Relaxed surfaces of Ca2GaAlO5 (Pnma)

Miller indices refer to the conventional cell with roughly a = 5.3 Å, b = 14.4 Å, c = 5.5 Å. A slab's termination, or an adsorbate's site, needn't be the most stable one. Unless it was free, the lattice is the bulk crystal's, which may come from another functional.

A (001) slab (8 Al, 16 Ca, 8 Ga and 40 O atoms), relaxed in r2SCAN:
72
Lattice="5.321 0 0 0 14.3425 0 0 0 26.0942" pbc="T T F"
O 3.735 7.308 7.855
O 3.735 14.205 7.855
O 3.283 10.757 8.125
O 0.098 2.051 8.465
O 0.098 5.12 8.465
Ca 2.59 1.57 8.58
Ca 2.59 5.601 8.58
Al 4.891 10.757 8.617
Ca 2.523 8.862 8.925
Ca 2.523 12.652 8.925
Ga 5.115 0.197 8.973
Ga 5.115 6.974 8.973
O 0.231 9.276 9.157
O 0.231 12.238 9.157
Al 0.312 3.586 9.252
O 2.098 3.586 9.615
O 1.435 0.17 9.971
O 1.435 7.001 9.971
O 4.14 0.317 10.586
O 4.14 6.854 10.586
O 4.708 3.586 10.793
Al 2.949 3.586 11.181
O 2.847 9.253 11.243
O 2.847 12.261 11.243
Ca 5.27 8.755 11.434
Ca 5.27 12.758 11.434
Ga 2.662 7.215 11.65
Ga 2.662 14.299 11.65
Ca 0.153 1.644 11.871
Ca 0.153 5.527 11.871
O 2.512 2.111 12.016
O 2.512 5.06 12.016
Al 2.472 10.757 12.068
O 0.712 10.757 12.471
O 1.206 7.412 12.826
O 1.206 14.102 12.826
O 3.867 7.412 13.268
O 3.867 14.102 13.268
O 3.373 10.757 13.624
Al 5.132 10.757 14.027
O 5.172 2.111 14.078
O 5.172 5.06 14.078
Ca 2.814 1.644 14.223
Ca 2.814 5.527 14.223
Ga 0.002 7.215 14.445
Ga 0.002 14.299 14.445
Ca 2.609 8.755 14.66
Ca 2.609 12.758 14.66
Al 0.288 3.586 14.913
O 0.186 9.253 14.851
O 0.186 12.261 14.851
O 2.048 3.586 15.301
O 1.479 0.317 15.508
O 1.479 6.854 15.508
O 4.096 0.17 16.123
O 4.096 7.001 16.123
O 4.758 3.586 16.48
Al 2.973 3.586 16.842
O 2.891 9.276 16.937
O 2.891 12.238 16.937
Ga 2.455 0.197 17.121
Ga 2.455 6.974 17.121
Ca 5.183 8.862 17.169
Ca 5.183 12.652 17.169
Ca 5.251 1.57 17.515
Ca 5.251 5.601 17.515
Al 2.23 10.757 17.477
O 2.758 2.051 17.629
O 2.758 5.12 17.629
O 0.622 10.757 17.969
O 1.074 7.308 18.239
O 1.074 14.205 18.239

A (130) slab (12 Al, 24 Ca, 12 Ga and 60 O atoms), relaxed in r2SCAN with the first 50 atoms held:
108
Lattice="5.5564 0 0 0 21.4599 0 0 0 27.8052" pbc="T T F"
O 2.399 17.187 11.534
O 0.812 4.023 11.691
Ca 0.16 17.645 11.815
Ca 2.938 6.831 11.89
O 1.408 8.757 11.98
Al 5.136 14.459 11.955
O 4.148 19.508 11.961
Al 2.358 3.352 12.294
O 4.187 9.055 12.269
O 1.37 19.764 12.288
Ca 2.938 0.166 12.434
Ca 0.16 10.98 12.359
O 3.59 13.788 12.558
O 5.178 0.625 12.715
O 2.399 11.21 12.844
Ga 0 7.916 13.014
Ga 2.778 18.646 13.014
O 3.157 4.622 13.183
O 0.379 15.208 13.312
O 1.966 2.044 13.469
Ca 2.618 15.666 13.593
Ca 5.397 4.852 13.668
Al 3.198 12.48 13.733
O 4.187 17.529 13.739
O 1.37 6.778 13.758
O 4.148 7.076 14.047
Al 0.42 1.373 14.072
Ca 2.618 9.001 14.137
O 1.408 17.784 14.066
Ca 5.397 19.647 14.212
O 4.745 11.809 14.336
O 3.157 20.106 14.493
O 0.379 9.231 14.623
Ga 2.778 5.937 14.792
Ga 0 16.667 14.792
O 5.178 2.643 14.961
O 2.399 13.229 15.09
O 0.812 0.065 15.247
Ca 2.938 2.873 15.447
Ca 0.16 13.687 15.371
O 1.408 4.799 15.536
Al 5.136 10.501 15.511
O 4.148 15.55 15.517
O 4.187 5.097 15.825
O 1.37 15.805 15.844
Ca 0.16 7.022 15.915
Al 2.358 20.854 15.85
Ca 2.938 17.668 15.99
O 3.59 9.83 16.114
O 5.178 18.127 16.271
O 0.561 17.111 7.731
O 0.258 12.884 8.291
Ca 0.5 15.081 8.464
O 1.865 2.443 8.61
Al 5.268 18.154 8.681
Ca 2.859 4.358 9.007
O 3.663 17.774 9.169
O 4.999 4.5 9.344
O 2.405 15.016 9.554
Ga 2.684 1.313 9.709
Ga 0.031 11.886 9.676
O 0.37 19.288 9.796
O 4.074 0.151 10.032
O 1.783 6.239 9.959
Ca 0.468 8.329 10.066
Ca 2.62 19.519 10.12
Ca 5.489 2.281 10.19
O 1.311 10.541 10.155
Al 3.222 16.387 10.186
O 4.056 11.139 10.402
Al 0.354 5.333 10.535
Ca 2.591 13.093 10.458
O 1.363 0.406 10.597
O 4.817 15.711 10.734
O 3.271 2.691 10.974
Ga 5.531 20.696 11.175
O 0.411 13.036 11.257
O 5.131 6.646 11.434
Ga 2.809 10.127 11.355
O 2.353 7.207 16.371
O 3.189 0.817 16.549
Ga 0.031 3.726 16.45
Ga 2.753 14.617 16.63
O 0.492 11.162 16.831
O 2.039 19.602 17.071
O 4.141 13.447 17.208
Ca 5.37 0.76 17.347
Al 3.132 8.52 17.27
O 1.278 2.715 17.403
Ca 2.711 11.573 17.615
Al 0.444 18.926 17.619
O 4.089 3.312 17.65
Ca 3.246 5.525 17.74
Ca 5.398 15.794 17.685
O 4.562 7.615 17.846
O 1.296 13.703 17.773
O 3.148 16.025 18.009
Ga 2.81 1.967 18.129
Ga 5.463 12.54 18.096
O 5.183 20.298 18.251
O 2.221 9.353 18.461
O 0.885 17.539 18.636
Ca 0.08 9.495 18.798
Al 2.49 17.16 19.124
O 4.643 11.41 19.195
Ca 3.278 20.232 19.341
O 3.036 0.969 19.514
O 3.339 18.202 20.074

A (141) slab (16 Al, 32 Ca, 16 Ga and 80 O atoms), relaxed in r2SCAN with the first 58 atoms held:
144
Lattice="7.6933 0 0 -0.6655 21.0241 0 0 0 25.546" pbc="T T F"
O 1.812 5.908 10.854
Al 3.552 5.602 11.139
Ca 5.61 2.58 11.189
Ca 1.353 13.033 11.245
Ca 1.995 2.419 11.34
O 5.433 10.388 11.295
O 1.262 20.866 11.327
Ca 5.43 12.871 11.396
Al 6.715 15.846 11.389
Ga 0 0 11.462
Ga 3.847 0 11.462
Al 0.312 5.178 11.535
Ca 1.597 8.153 11.529
Ga -0.333 10.512 11.462
Ga 3.514 10.512 11.462
O 5.766 0.159 11.597
O 1.595 10.636 11.63
Ca 5.033 18.605 11.584
Ca 5.675 7.991 11.679
Ca 1.417 18.444 11.735
Al 3.475 15.422 11.785
O 5.216 15.116 12.07
O 3.141 17.041 12.339
O 7.186 6.426 12.435
O 3.621 8.964 12.624
O -0.606 19.48 12.619
O 0.805 3.919 12.709
O -0.158 16.658 12.697
O 3.506 1.557 12.849
O 3.887 6.043 12.793
O 7.154 12.171 12.753
O 2.542 14.295 12.837
O -0.273 9.251 12.922
O 3.288 19.758 12.927
O 3.855 11.788 13.111
O 0.207 1.173 13.206
O 5.825 3.098 13.475
Al 7.566 2.792 13.761
Ca 1.265 20.794 13.811
O 1.753 7.578 13.916
Ca 5.366 10.223 13.866
O 5.275 18.056 13.948
Ca 1.75 10.061 14.017
Al 3.035 13.036 14.011
Ca 5.342 20.633 13.962
Ga -0.166 7.702 14.084
Ga 3.68 7.702 14.084
Ga -0.499 18.214 14.084
Ga 3.348 18.214 14.084
Al 4.325 2.368 14.157
Ca 5.61 5.343 14.15
Ca 1.353 15.796 14.206
O 1.42 18.373 14.219
Ca 1.995 5.181 14.301
O 5.608 7.826 14.251
Al -0.205 12.612 14.407
Ca 5.43 15.634 14.357
O 1.536 12.306 14.692
Ca 1.104 16.533 7.616
O 6.852 17.689 7.593
O -0.347 14.866 7.688
O 3.712 4.472 7.796
O 2.794 20.169 7.825
O 2.536 7.677 7.941
O 3.322 17.169 8.012
Ca 1.781 5.664 8.142
Ca 5.372 16.098 8.052
O 7.305 6.477 8.179
O 5.422 8.75 8.314
O 5.026 13.345 8.518
O 5.864 2.6 8.6
Ca 5.613 5.078 8.627
O 1.623 12.894 8.639
O 1.568 3.175 8.691
Al 6.934 8.018 8.705
Al 2.829 18.673 8.733
Ca 5.306 0.079 8.81
Ga 3.493 3.085 8.901
Al 3.861 8.06 8.92
Ga -0.193 13.587 8.89
Ca 1.797 0.017 8.986
Ca 5.227 10.98 8.99
Ca 1.558 10.62 9.113
Ga 3.321 13.497 9.1
Ga 7.557 2.887 9.175
Al 7.095 18.342 9.157
O 1.165 18.277 9.375
O 6.669 19.982 9.629
O 3.614 1.418 9.798
O 7.239 11.779 9.796
O 3.264 9.382 9.917
O -0.037 8.92 10.008
O 4.465 6.749 10.057
O 2.952 14.865 10.233
O 6.272 17.119 10.23
O 3.5 19.459 10.214
O 7.041 4.341 10.348
O 3.511 12.017 10.305
O 0.123 1.57 10.405
O -0.325 14.397 10.622
O 3.854 3.959 10.656
O 3.672 3.817 14.924
O 7.186 14.255 14.889
O 3.224 16.644 15.141
O -0.164 6.197 15.241
O 3.999 13.873 15.198
O 4.769 1.095 15.316
O 0.395 3.349 15.313
O 6.876 19.779 15.332
O 3.384 9.294 15.538
O 6.576 11.465 15.488
O 0.083 8.832 15.629
O 3.802 6.436 15.75
O -0.267 16.796 15.748
O 3.706 19.256 15.917
O 1.517 20.961 16.171
Ga 0.026 4.717 16.446
Ca 1.789 7.594 16.433
Ga 3.484 15.327 16.371
Al 3.281 20.896 16.389
Ca 5.814 7.234 16.556
Al 7.18 10.154 16.626
Ga -0.146 15.129 16.645
Ca 1.551 18.197 16.56
Ga 3.541 4.627 16.656
Ca 5.734 18.135 16.736
Al 4.107 10.196 16.841
Al -0.147 20.565 16.813
O 1.724 5.32 16.907
Ca 5.428 13.136 16.919
O 1.78 15.039 16.855
O 5.177 15.614 16.945
O 6.015 4.869 17.028
O 5.619 9.464 17.232
O 3.736 11.737 17.367
Ca 1.566 12.55 17.404
O 0.025 1.045 17.534
Ca 5.669 2.116 17.494
O 0.811 10.537 17.605
O -0.365 13.742 17.75
O -0.112 19.069 17.721
Ca 2.244 1.681 17.93
O 3.694 3.348 17.858
O 4.189 0.526 17.953

A (101) slab (12 Al, 24 Ca, 12 Ga and 60 O atoms), relaxed in r2SCAN with the first 45 atoms held:
108
Lattice="7.6933 0 0 0 14.3425 0 0 0 26.5492" pbc="T T F"
Ca 1.93 1.561 11.353
O 4.818 3.586 11.411
Ca 1.93 5.611 11.353
Ca 5.699 8.732 11.435
Ca 5.699 12.782 11.435
O 3.954 0.207 11.507
O 3.954 6.964 11.507
O 0.059 7.378 11.501
O 0.059 14.135 11.501
Ca 6.008 1.561 11.574
Ca 6.008 5.611 11.574
O 6.888 10.757 11.598
Ca 2.083 8.732 11.656
Ca 2.083 12.782 11.656
O 2.144 3.586 12.534
Al 3.885 3.586 12.952
O 3.807 9.247 13.094
O 3.807 12.267 13.094
O 7.519 2.076 13.234
O 7.519 5.095 13.234
Al 7.381 10.757 13.319
Ga 0.166 0 13.426
Ga 4.013 0 13.426
O 2.086 0.207 13.402
O 2.086 6.964 13.402
Ga 0.166 7.171 13.426
Ga 4.013 7.171 13.426
O 5.94 7.378 13.449
O 5.94 14.135 13.449
Al 0.645 3.586 13.533
O 0.507 9.247 13.618
O 0.507 12.267 13.618
O 4.22 2.076 13.758
O 4.22 5.095 13.758
Al 4.141 10.757 13.9
O 5.882 10.757 14.318
Ca 5.943 1.561 15.196
Ca 5.943 5.611 15.196
O 1.138 3.586 15.254
O 4.073 7.378 15.344
Ca 2.018 8.732 15.278
Ca 2.018 12.782 15.278
O 4.073 14.135 15.344
O 0.273 0.207 15.351
O 0.273 6.964 15.351
O 0.183 0.08 7.645
O 0.858 3.561 7.583
O 0.031 7.027 7.563
O 3.908 7.255 7.592
O 3.665 14.2 7.633
Ca 5.799 5.729 7.697
Ca 1.941 1.578 7.776
Ca 1.843 8.668 7.759
O 2.769 10.66 7.789
Ca 5.818 13.323 7.802
Ca 1.792 5.49 7.922
Ca 1.806 12.767 7.909
Ca 5.548 8.863 8.081
O 5.783 3.727 8.698
O 7.348 12.003 8.944
Al 7.519 3.545 9.004
O 7.464 9.167 9.257
O 3.475 5.079 9.411
Ga 3.853 0.113 9.534
O 3.394 2.111 9.474
Al 3.317 10.779 9.464
Ga 0.015 0.219 9.553
Ga 3.845 7.031 9.571
O 5.78 7.003 9.561
Ga 0.02 7.201 9.564
O 1.966 7.374 9.605
O 5.808 0.158 9.661
Al 4.33 3.557 9.681
O 1.909 14.165 9.715
O 0.224 5.129 9.791
O 4.178 9.276 9.789
O 4.084 12.299 9.789
O 0.161 2.125 9.969
Al 0.085 10.722 10.017
O 1.81 10.754 10.478
Ca 2.416 1.571 15.423
Ca 2.354 5.65 15.506
O 3.226 10.787 15.453
Ca 6.26 12.609 15.487
Ca 6.239 8.794 15.686
O 6.222 3.573 16.402
O 0.242 9.994 16.471
Al 0.271 3.538 16.818
O 4.1 5.413 17.15
Ga 0.033 0.184 17.224
O 3.646 2.567 17.18
Al 4.698 3.859 17.162
Ga 4.144 7.359 17.24
Al 3.787 10.699 17.214
O 0.251 12.699 17.248
Ga 4.308 13.828 17.224
O 5.9 0.447 17.332
Ga 0.362 6.753 17.29
O 6.235 7.021 17.319
O 2.13 7.396 17.269
O 4.866 12.094 17.259
O 4.549 9.154 17.392
O 0.624 1.954 17.582
O 0.75 4.961 17.615
Al 0.847 11.106 17.565
O 2.616 14.319 17.67
O 2.392 11.006 18.199
Ca 2.463 1.765 18.748
